Relaxed structures: P63/mmc V2AlC(0001) on P63/mmc Ru(10-11)

7 cells of V2AlC(0001) on 4 of Ru(10-11), with [1-100] along [2-1-1-3]; the film is strained by +4.3% and +0.2% in the plane and −1.4% along its normal. The learned potential PET-MAD placed the film on the substrate, for up to three pairs of terminations. DFT then relaxed up to 6 Å on each side of the interface, with the rest of the substrate held and the rest of the film rigid, and the same atoms of each slab alone.

The strained slab of P63/mmc V2AlC(0001) alone (14 Al, 14 C and 28 V atoms), relaxed in r2SCAN+rVV10:
56
Lattice="1.3496 4.8653 0 -9.4471 4.8653 0 0 0 24" pbc="T T F"
V -0.338 3.271 6.596
V -3.23 3.966 6.596
V -6.122 4.661 6.596
V -9.014 5.356 6.596
V -1.109 6.051 6.596
V -4.001 6.746 6.596
V -6.893 7.441 6.596
C -1.998 2.808 7.6
C -4.89 3.503 7.6
C -7.782 4.199 7.6
C 0.122 4.894 7.6
C -2.77 5.589 7.6
C -5.662 6.284 7.6
C -8.553 6.979 7.6
V -0.774 1.65 8.732
V -3.665 2.345 8.732
V -1.545 4.43 8.732
V -4.437 5.125 8.732
V -7.329 5.82 8.732
V -5.208 7.905 8.732
V -8.1 8.6 8.732
Al -0.301 3.276 10.875
Al -3.193 3.971 10.875
Al -6.085 4.666 10.875
Al -8.977 5.362 10.875
Al -1.072 6.056 10.875
Al -3.964 6.752 10.875
Al -6.856 7.447 10.875
V -0.767 1.654 13.008
V -3.659 2.349 13.008
V -1.539 4.434 13.008
V -4.431 5.129 13.008
V -7.323 5.824 13.008
V -5.202 7.909 13.008
V -8.094 8.604 13.008
C -1.99 2.813 14.11
C -4.882 3.508 14.11
C -7.774 4.203 14.11
C 0.13 4.898 14.11
C -2.762 5.593 14.11
C -5.654 6.288 14.11
C -8.546 6.983 14.11
V -0.322 3.274 15.207
V -3.214 3.969 15.207
V -6.106 4.664 15.207
V -8.998 5.359 15.207
V -1.094 6.054 15.207
V -3.985 6.749 15.207
V -6.877 7.444 15.207
Al -0.779 1.652 17.392
Al -3.671 2.347 17.392
Al -1.55 4.432 17.392
Al -4.442 5.127 17.392
Al -7.334 5.822 17.392
Al -5.213 7.907 17.392
Al -8.105 8.602 17.392
